Relaxed structures from a DFT study of F on O's site in amorphous In-Ga-Zn oxide (In:Ga:Zn = 2:2:1)

They can include metastable forms and reference structures, such as a clean host or a free molecule. Learned potentials proposed many of the starting structures, and made any amorphous part.

A periodic cell (FGa28In28O97Zn14, charge +1), relaxed in r2SCAN:
168
Lattice="13.0712 0 0 0 13.0712 0 0 0 13.0712" pbc="T T T"
O 12.645 6.256 0.021
O 1.28 3.926 0.117
O 7.373 12.662 0.189
Ga 1.461 5.801 0.344
Ga 11.124 10.434 0.389
O 1.481 11.978 0.409
Ga 7.38 5.415 0.51
O 7.776 7.224 0.468
O 8.851 4.262 0.594
In 10.907 5.058 0.668
O 3.367 5.49 0.664
O 7.137 10.05 0.67
In 11.011 0.956 0.937
O 12.463 9.347 1.047
O 10.219 11.915 1.026
O 11.661 3.201 1.14
In 6.059 8.367 1.089
Ga 1.076 10.333 1.138
O 4.382 9.881 1.224
In 5.734 11.552 1.219
O 4.315 0.021 1.34
O 6.524 1.961 1.278
O 3.959 3.051 1.352
Ga 4.869 1.643 2.018
Zn 4.59 4.814 2.026
O 6.552 5.069 2.122
In 12.604 7.612 2.115
O 1.11 6.294 2.172
O 10.84 6.506 2.207
O 9.388 1.314 2.259
In 8.133 2.909 2.287
In 8.71 12.398 2.429
O 2.017 9.537 2.563
O 12.172 1.028 2.726
O 0.082 11.255 2.689
In 12.804 3.014 2.779
O 5.231 8.072 2.944
Ga 3.855 9.439 3.019
O 6.796 12.008 3.011
O 1.583 3.592 3.337
Ga 1.982 5.41 3.531
Ga 0.256 12.862 3.463
O 3.779 5.474 3.633
O 9.374 4.449 3.742
O 1.921 0.483 3.827
O 4.457 1.548 3.807
Ga 9.997 6.226 3.795
Ga 0.852 10.068 3.917
O 4.516 11.033 4.007
O 7.042 3.036 4.065
O 12.759 8.649 4.054
O 9.878 12.17 4.123
Zn 3.696 12.786 4.087
Zn 2.687 2.289 4.203
In 7.217 5.102 4.173
O 8.352 6.936 4.216
Zn 10.895 0.702 4.44
O 12.015 3.621 4.604
In 4.544 7.075 4.716
O 3.328 8.723 4.724
Ga 6.282 11.448 4.789
Zn 6.012 1.792 5.087
O 12.583 0.053 5.172
Ga 10.26 3.576 5.178
O 1.344 5.656 5.212
O 11.037 6.785 5.193
O 7.675 10.299 5.247
O 1.419 11.01 5.32
O 9.752 1.866 5.439
O 5.836 5.624 5.549
Ga 11.75 8.472 5.555
Zn 0.514 3.831 5.716
O 6.287 13.062 5.736
In 8.475 8.305 5.785
O 10.246 9.455 5.877
In 9.336 11.375 5.905
In 3.348 10.439 5.965
In 1.345 0.072 6.113
O 1.914 2.387 6.095
O 3.396 12.688 6.16
O 6.516 8.063 6.441
O 4.953 2.406 6.705
O 9.98 4.546 6.717
O 5.34 10.773 6.739
O 3.983 6.985 6.963
In 2.03 5.97 7.081
In 11.311 6.11 7.202
Ga 5.792 6.538 7.209
O 12.451 7.942 7.236
O 0.024 4.868 7.333
Ga 3.243 2.691 7.4
In 9.516 1.582 7.498
In 5.015 12.909 7.513
Ga 6.309 9.513 7.591
O 9.287 12.562 7.566
Zn 6.067 3.579 7.694
O 9.173 7.152 7.737
O 2.502 9.826 7.732
O 11.6 1.988 7.848
O 7.938 2.94 7.85
O 2.871 4.34 8.13
O 8.039 9.884 8.153
O 0.991 12.998 8.169
O 6.59 5.382 8.305
In 8.706 4.992 8.393
In 3.473 8.342 8.703
Ga 12.534 0.707 8.794
O 3.424 1.587 8.86
In 12.36 3.689 8.865
O 2.025 6.876 8.947
O 5.522 8.465 8.94
Ga 12.459 8.798 8.881
Ga 9.047 8.538 9.009
Zn 8.098 11.733 8.976
O 6.553 13.028 9.074
O 10.987 5.356 9.193
O 4.06 11.909 9.199
O 0.071 10.401 9.314
In 2.015 11.188 9.253
O 10.693 9.214 9.381
Zn 7.276 1.739 9.465
O 5.784 3.11 9.638
O 9.305 1.696 9.713
Zn 1.931 1.142 9.92
O 0.192 2.054 9.971
O 11.645 12.828 10.025
In 2.356 5.133 10.067
Zn 11.36 10.872 10.234
O 8.35 4.686 10.434
Zn 4.308 2.232 10.529
O 0.408 4.586 10.464
O 12.906 7.862 10.469
O 2.817 9.286 10.526
Ga 5.34 12.066 10.519
O 8.117 8.174 10.616
O 9.283 11.771 10.606
Ga 10.066 0.357 10.723
Zn 6.223 8.844 10.713
O 6.677 10.765 10.699
Ga 6.612 4.178 10.859
O 1.678 12.547 10.898
In 12.03 6.043 10.989
O 3.782 4.26 11.281
Ga 1.441 8.264 11.3
O 5.233 0.656 11.543
In 9.352 3.177 11.509
O 7.34 2.525 11.65
O 11.203 4.116 11.753
O 2.139 6.595 11.764
O 2.759 1.855 11.902
In 12.991 2.91 11.999
F 10.146 6.63 12.133
O 12.09 11.129 12.062
O 4.344 11.301 12.072
Ga 0.266 12.454 12.108
O 6.131 5.276 12.233
Zn 4.314 6.221 12.235
O 4.986 8.16 12.199
In 8.186 11.03 12.213
O 9.928 1.312 12.274
Ga 8.871 7.981 12.269
Ga 3.669 9.604 12.411
O 9.717 9.534 12.647
In 3.172 12.978 12.625
O 12.728 0.99 12.742
Ga 6.661 1.174 12.669
Ga 3.068 3.494 12.888
O 1.888 9.18 12.891

A periodic cell (FGa28In28O97Zn14, charge +1), relaxed in HSE06:
168
Lattice="13.0712 0 0 0 13.0712 0 0 0 13.0712" pbc="T T T"
O 12.627 6.234 0.01
O 1.272 3.916 0.085
O 7.378 12.655 0.177
Ga 1.442 5.786 0.333
Ga 11.123 10.444 0.394
O 1.489 11.976 0.413
Ga 7.373 5.428 0.523
O 7.758 7.236 0.462
O 8.841 4.281 0.641
O 3.341 5.48 0.648
O 7.122 10.048 0.65
In 10.899 5.051 0.675
In 11.019 0.961 0.946
In 6.045 8.381 1.071
O 12.461 9.352 1.059
Ga 1.082 10.331 1.14
O 10.264 11.926 1.075
O 11.656 3.209 1.163
O 4.388 9.921 1.213
In 5.764 11.562 1.235
O 4.346 0.023 1.309
O 6.52 1.952 1.279
O 3.958 3.052 1.331
Ga 4.858 1.647 2.002
Zn 4.563 4.818 2.016
O 6.518 5.109 2.119
In 12.595 7.621 2.121
O 9.383 1.31 2.242
O 1.082 6.292 2.161
O 10.857 6.494 2.22
In 8.127 2.889 2.276
In 8.755 12.395 2.453
O 2.025 9.539 2.56
O 12.173 1.025 2.741
O 0.104 11.256 2.697
In 12.769 3.009 2.807
O 5.209 8.081 2.908
Ga 3.864 9.466 3.005
O 6.847 11.982 3.003
O 1.551 3.586 3.329
Ga 1.941 5.401 3.524
Ga 0.261 12.861 3.471
O 3.732 5.486 3.608
O 1.923 0.469 3.843
O 4.445 1.559 3.787
O 9.377 4.465 3.772
Ga 10.014 6.228 3.808
Ga 0.864 10.063 3.916
O 7.051 3.054 4.045
O 4.539 11.045 3.999
In 7.23 5.119 4.131
O 12.758 8.655 4.057
Zn 3.71 12.797 4.122
Zn 2.66 2.283 4.2
O 8.375 6.949 4.217
O 9.886 12.182 4.157
Zn 10.916 0.701 4.486
O 12.005 3.609 4.626
In 4.507 7.076 4.662
O 3.346 8.745 4.712
Ga 6.3 11.447 4.773
Zn 5.987 1.818 5.077
O 12.604 0.037 5.182
Ga 10.251 3.588 5.203
O 1.35 5.645 5.221
O 11.053 6.775 5.207
O 7.685 10.306 5.259
O 1.437 10.997 5.319
O 9.769 1.875 5.466
O 5.837 5.679 5.465
Ga 11.753 8.463 5.56
Zn 0.508 3.83 5.732
O 6.251 13.063 5.709
In 8.479 8.306 5.782
O 10.244 9.444 5.867
In 9.349 11.357 5.913
In 3.356 10.43 5.966
In 1.353 0.051 6.124
O 1.911 2.379 6.098
O 3.396 12.673 6.173
O 6.553 8.063 6.47
O 4.94 2.453 6.687
O 9.981 4.562 6.737
O 5.346 10.751 6.743
O 3.986 6.982 6.934
In 2.052 5.953 7.077
Ga 5.789 6.526 7.143
In 11.313 6.112 7.222
O 12.434 7.946 7.245
O 0.02 4.87 7.343
Ga 3.238 2.689 7.399
In 9.521 1.574 7.511
O 9.288 12.562 7.547
In 5.033 12.847 7.496
Ga 6.315 9.501 7.609
Zn 6.077 3.564 7.709
O 2.528 9.838 7.738
O 9.188 7.153 7.757
O 11.588 1.999 7.88
O 7.952 2.926 7.85
O 2.858 4.336 8.131
O 6.603 5.381 8.232
O 8.038 9.881 8.172
O 0.979 12.998 8.167
In 8.696 4.996 8.382
In 3.468 8.338 8.694
Ga 12.536 0.715 8.803
O 3.401 1.616 8.873
In 12.363 3.696 8.868
O 2.051 6.861 8.931
O 5.499 8.478 8.948
Ga 12.456 8.792 8.891
Ga 9.054 8.54 9.02
Zn 8.111 11.736 8.969
O 6.55 13.015 9.043
O 11.006 5.355 9.205
O 4.051 11.928 9.19
O 0.09 10.384 9.316
In 2.019 11.187 9.258
Zn 7.271 1.725 9.449
O 10.698 9.222 9.389
O 9.287 1.674 9.725
O 5.81 3.111 9.658
Zn 1.925 1.146 9.942
O 0.18 2.058 9.984
O 11.619 12.824 9.996
In 2.34 5.129 10.063
Zn 11.391 10.875 10.232
O 8.359 4.665 10.414
Zn 4.317 2.228 10.521
O 0.401 4.582 10.462
O 12.913 7.844 10.463
O 2.811 9.272 10.517
Ga 5.329 12.066 10.511
O 8.125 8.193 10.631
O 9.262 11.776 10.619
Ga 10.062 0.344 10.733
Zn 6.218 8.837 10.712
O 6.653 10.763 10.703
Ga 6.637 4.159 10.888
O 1.662 12.541 10.898
In 12.033 6.033 10.994
O 3.762 4.261 11.271
Ga 1.443 8.26 11.297
O 5.264 0.654 11.523
In 9.364 3.158 11.479
O 7.362 2.536 11.691
O 11.191 4.109 11.766
O 2.121 6.589 11.759
O 2.785 1.833 11.907
In 12.968 2.908 12.002
O 4.309 11.307 12.034
F 10.139 6.646 12.139
O 12.086 11.148 12.073
Ga 0.273 12.459 12.128
O 6.139 5.277 12.232
Zn 4.304 6.207 12.231
O 4.971 8.161 12.209
In 8.156 11.022 12.195
O 9.967 1.321 12.267
Ga 8.871 7.995 12.286
Ga 3.665 9.613 12.403
In 3.174 12.967 12.628
Ga 6.665 1.166 12.671
O 9.7 9.555 12.675
O 12.732 0.995 12.755
Ga 3.057 3.488 12.874
O 1.887 9.193 12.878

A periodic cell (FGa28In28O97Zn14, charge -1), relaxed in r2SCAN:
168
Lattice="13.0712 0 0 0 13.0712 0 0 0 13.0712" pbc="T T T"
O 7.187 12.701 0.106
O 1.315 4.076 0.18
O 7.784 7.229 0.401
Ga 11.081 10.445 0.397
O 1.367 11.996 0.433
In 10.771 5.093 0.517
Ga 7.315 5.429 0.472
Ga 1.714 5.901 0.47
O 8.721 4.2 0.589
O 3.53 5.95 0.85
O 7.167 10.142 0.809
In 10.943 1.005 0.931
O 11.549 3.23 1.079
In 6.095 8.431 1.138
O 12.422 9.437 1.141
O 10.169 11.919 1.054
O 6.448 2.023 1.238
Ga 1.044 10.367 1.202
O 4.39 9.941 1.285
In 5.704 11.622 1.289
O 4.258 0.09 1.367
O 3.935 3.183 1.379
Ga 4.813 1.724 2.026
In 12.708 7.62 2.046
Zn 4.559 4.937 2.098
O 6.505 5.212 2.113
In 8.11 2.87 2.248
O 10.964 6.467 2.203
O 9.36 1.277 2.335
O 1.048 6.141 2.296
In 8.742 12.336 2.536
O 1.998 9.579 2.632
O 12.153 1.106 2.712
In 12.707 3.145 2.727
O 0.069 11.306 2.766
O 5.234 8.082 2.975
Ga 3.85 9.45 3.053
O 6.789 12.108 3.068
O 1.534 3.516 3.331
Ga 0.23 12.948 3.454
O 9.392 4.479 3.741
Ga 1.935 5.312 3.652
O 1.932 0.435 3.848
O 4.432 1.575 3.813
O 3.735 5.415 3.782
Ga 10.086 6.246 3.781
O 7.017 3.078 4.002
Ga 0.805 10.098 3.976
O 4.527 11.041 4.039
In 7.279 5.153 4.114
O 12.758 8.648 4.076
Zn 3.721 12.794 4.116
Zn 2.631 2.251 4.226
O 8.434 6.985 4.179
O 9.926 12.165 4.206
Zn 10.878 0.757 4.449
O 11.988 3.584 4.637
In 4.559 7.069 4.75
O 3.343 8.72 4.757
Ga 6.275 11.481 4.845
Zn 6.011 1.833 5.067
O 12.582 0.135 5.174
Ga 10.223 3.599 5.202
O 11.088 6.74 5.23
O 7.683 10.325 5.232
O 1.25 5.522 5.313
O 1.379 10.964 5.427
O 9.714 1.885 5.468
O 5.946 5.668 5.54
Ga 11.761 8.438 5.587
O 6.235 0.04 5.775
In 8.47 8.288 5.81
Zn 0.424 3.671 5.85
O 10.25 9.432 5.881
In 3.333 10.412 6.016
In 9.348 11.342 5.973
In 1.325 0.007 6.13
O 1.926 2.333 6.129
O 3.383 12.669 6.172
O 6.477 8.114 6.428
O 4.986 2.601 6.593
O 9.989 4.59 6.723
O 5.335 10.805 6.75
O 4.011 6.911 6.976
In 2.088 5.83 7.103
In 11.484 6.003 7.207
Ga 5.838 6.559 7.215
O 12.463 7.908 7.26
Ga 3.308 2.684 7.355
In 9.525 1.577 7.537
O 0.054 4.677 7.491
Zn 6.154 3.666 7.627
Ga 6.274 9.53 7.614
O 9.249 12.56 7.598
In 4.96 12.888 7.563
O 9.059 7.224 7.734
O 2.547 9.745 7.783
O 11.576 1.976 7.925
O 7.992 2.991 7.878
O 2.969 4.266 8.203
O 7.995 9.947 8.156
O 0.978 12.919 8.174
O 6.66 5.446 8.334
In 8.801 5.095 8.449
O 3.593 1.474 8.739
Ga 12.58 0.74 8.841
In 3.416 8.23 8.81
O 1.998 6.762 8.905
Ga 12.439 8.715 8.944
O 5.465 8.504 8.954
Ga 9.009 8.583 9.015
Zn 8.047 11.77 9.035
In 12.218 3.659 9.128
O 6.476 13.063 9.11
O 10.968 5.454 9.2
O 3.99 11.872 9.25
O 10.669 9.234 9.34
O 0.005 10.374 9.264
Zn 7.237 1.773 9.424
In 1.985 10.993 9.367
O 5.785 3.193 9.551
Zn 2.058 0.877 9.679
O 9.211 1.566 9.719
O 0.487 2.033 9.844
In 2.375 5.066 10.112
O 11.687 12.87 10.102
Zn 11.331 10.877 10.193
Zn 4.315 2.278 10.411
O 8.385 4.688 10.48
O 12.971 7.763 10.45
O 0.438 4.612 10.618
O 8.004 8.333 10.59
O 2.73 9.225 10.61
O 9.296 11.727 10.621
Ga 5.259 12.126 10.565
Zn 6.163 8.973 10.704
O 6.639 10.879 10.736
Ga 10.064 0.327 10.777
Ga 6.623 4.219 10.801
O 1.655 12.471 10.902
O 11.339 3.326 11.091
In 12.04 6.032 11.229
O 3.702 3.941 11.314
F 10.157 7.081 11.407
O 5.03 0.768 11.544
In 9.345 3.073 11.458
O 7.263 2.541 11.586
O 2.538 6.572 11.619
Ga 1.363 8.087 11.586
In 0.164 2.758 11.931
O 12.042 11.075 12.04
O 4.298 11.351 12.112
Ga 0.189 12.431 12.067
O 2.308 1.757 12.176
O 6.078 5.322 12.16
Ga 8.834 8.035 12.19
O 5.062 8.318 12.243
Zn 4.4 6.386 12.264
In 8.158 11.089 12.264
O 9.679 1.177 12.355
Ga 3.654 9.64 12.427
Ga 6.546 1.237 12.627
O 12.593 0.932 12.706
O 9.64 9.57 12.714
In 3.061 12.96 12.687
Ga 2.974 3.314 12.917
O 0.297 6.983 12.976
O 1.931 9.232 12.993

A periodic cell (FGa28In28O97Zn14, charge -1), relaxed in HSE06:
168
Lattice="13.0712 0 0 0 13.0712 0 0 0 13.0712" pbc="T T T"
O 7.186 12.699 0.094
O 1.298 4.057 0.15
O 7.76 7.254 0.409
Ga 11.079 10.467 0.412
O 1.375 11.987 0.429
In 10.764 5.065 0.518
Ga 7.303 5.454 0.498
Ga 1.683 5.876 0.471
O 8.702 4.237 0.655
O 3.493 5.911 0.822
O 7.145 10.144 0.783
In 10.955 1.019 0.94
In 6.077 8.451 1.126
O 12.419 9.44 1.143
O 10.229 11.943 1.118
O 6.439 2.018 1.234
O 11.499 3.225 1.151
Ga 1.049 10.36 1.199
O 4.282 0.091 1.336
O 4.393 9.985 1.276
In 5.731 11.636 1.312
O 3.927 3.177 1.361
Ga 4.8 1.724 2.009
In 12.686 7.617 2.023
Zn 4.528 4.935 2.093
O 6.461 5.27 2.118
In 8.104 2.851 2.232
O 10.955 6.467 2.194
O 9.354 1.278 2.322
O 1.017 6.142 2.292
O 2.009 9.578 2.625
In 8.787 12.345 2.562
O 12.156 1.093 2.729
In 12.675 3.125 2.766
O 0.092 11.297 2.769
O 5.208 8.101 2.943
Ga 3.858 9.485 3.043
O 6.84 12.085 3.066
O 1.504 3.515 3.322
Ga 0.233 12.934 3.46
Ga 1.892 5.308 3.648
O 4.42 1.585 3.792
O 9.398 4.503 3.782
O 3.687 5.437 3.76
Ga 10.1 6.255 3.787
O 1.931 0.421 3.86
O 7.028 3.099 3.976
Ga 0.817 10.082 3.97
O 4.551 11.059 4.031
In 7.294 5.173 4.072
O 12.755 8.646 4.074
Zn 2.603 2.244 4.215
O 8.456 7.003 4.182
O 9.931 12.177 4.241
Zn 3.732 12.807 4.153
Zn 10.897 0.758 4.494
O 11.981 3.568 4.667
In 4.527 7.076 4.696
O 3.362 8.747 4.749
Ga 6.29 11.488 4.84
Zn 5.989 1.863 5.053
O 12.598 0.111 5.182
Ga 10.219 3.614 5.23
O 11.104 6.73 5.238
O 1.255 5.511 5.326
O 7.687 10.336 5.261
O 5.944 5.725 5.449
O 1.395 10.947 5.419
O 9.729 1.898 5.492
Ga 11.764 8.428 5.587
O 6.19 0.048 5.755
In 8.478 8.284 5.817
Zn 0.425 3.668 5.873
O 10.25 9.422 5.875
In 3.338 10.405 6.026
In 9.361 11.325 5.981
O 1.932 2.33 6.126
In 1.327 13.047 6.133
O 3.376 12.653 6.186
O 6.508 8.119 6.448
O 4.981 2.661 6.569
O 9.993 4.605 6.748
O 5.332 10.793 6.762
O 4.02 6.906 6.939
In 2.124 5.821 7.089
Ga 5.842 6.545 7.144
In 11.491 6.005 7.224
Ga 3.313 2.688 7.342
O 12.442 7.909 7.27
In 9.529 1.565 7.546
O 0.044 4.679 7.5
Zn 6.171 3.648 7.648
Ga 6.277 9.523 7.626
O 9.253 12.558 7.581
In 4.958 12.854 7.558
O 9.064 7.236 7.752
O 2.567 9.751 7.794
O 11.561 1.979 7.95
O 8.006 2.969 7.887
O 2.959 4.261 8.198
O 7.989 9.945 8.182
O 0.954 12.918 8.16
O 6.683 5.446 8.257
In 8.8 5.108 8.446
O 3.604 1.486 8.723
Ga 12.576 0.745 8.847
In 3.418 8.226 8.804
O 2.025 6.754 8.876
O 5.448 8.514 8.961
Ga 9.011 8.591 9.031
Ga 12.434 8.701 8.957
Zn 8.055 11.778 9.023
In 12.221 3.662 9.124
O 6.467 13.051 9.088
O 10.971 5.456 9.214
O 3.965 11.898 9.247
O 0.02 10.35 9.274
Zn 7.232 1.758 9.415
O 10.674 9.232 9.357
In 1.991 10.963 9.396
Zn 2.065 0.836 9.63
O 5.812 3.2 9.578
O 9.2 1.532 9.726
O 0.507 2.026 9.825
In 2.36 5.068 10.098
O 11.675 12.866 10.088
Zn 11.357 10.874 10.198
Zn 4.315 2.287 10.4
O 12.979 7.735 10.446
O 8.399 4.667 10.465
O 0.435 4.607 10.606
O 8.02 8.342 10.615
O 2.728 9.212 10.602
O 9.275 11.725 10.628
Ga 5.242 12.128 10.557
Zn 6.162 8.958 10.706
O 6.607 10.874 10.737
Ga 10.065 0.305 10.789
Ga 6.652 4.198 10.843
O 1.638 12.465 10.894
O 11.359 3.278 11.066
In 12.037 6.016 11.233
O 3.681 3.943 11.298
In 9.371 3.04 11.397
O 5.053 0.771 11.523
F 10.198 7.134 11.529
O 7.296 2.543 11.618
O 2.538 6.567 11.589
Ga 1.368 8.071 11.584
In 0.191 2.732 11.887
O 12.032 11.101 12.053
O 4.255 11.357 12.074
Ga 0.195 12.438 12.08
O 2.332 1.746 12.171
O 6.09 5.324 12.167
Ga 8.83 8.074 12.229
In 8.115 11.088 12.239
Zn 4.386 6.378 12.26
O 5.045 8.318 12.254
O 9.713 1.181 12.353
Ga 3.648 9.648 12.425
Ga 6.544 1.232 12.625
O 12.611 0.944 12.72
In 3.058 12.955 12.688
O 9.615 9.619 12.752
Ga 2.968 3.318 12.904
O 0.301 6.981 12.973
O 1.928 9.233 12.979
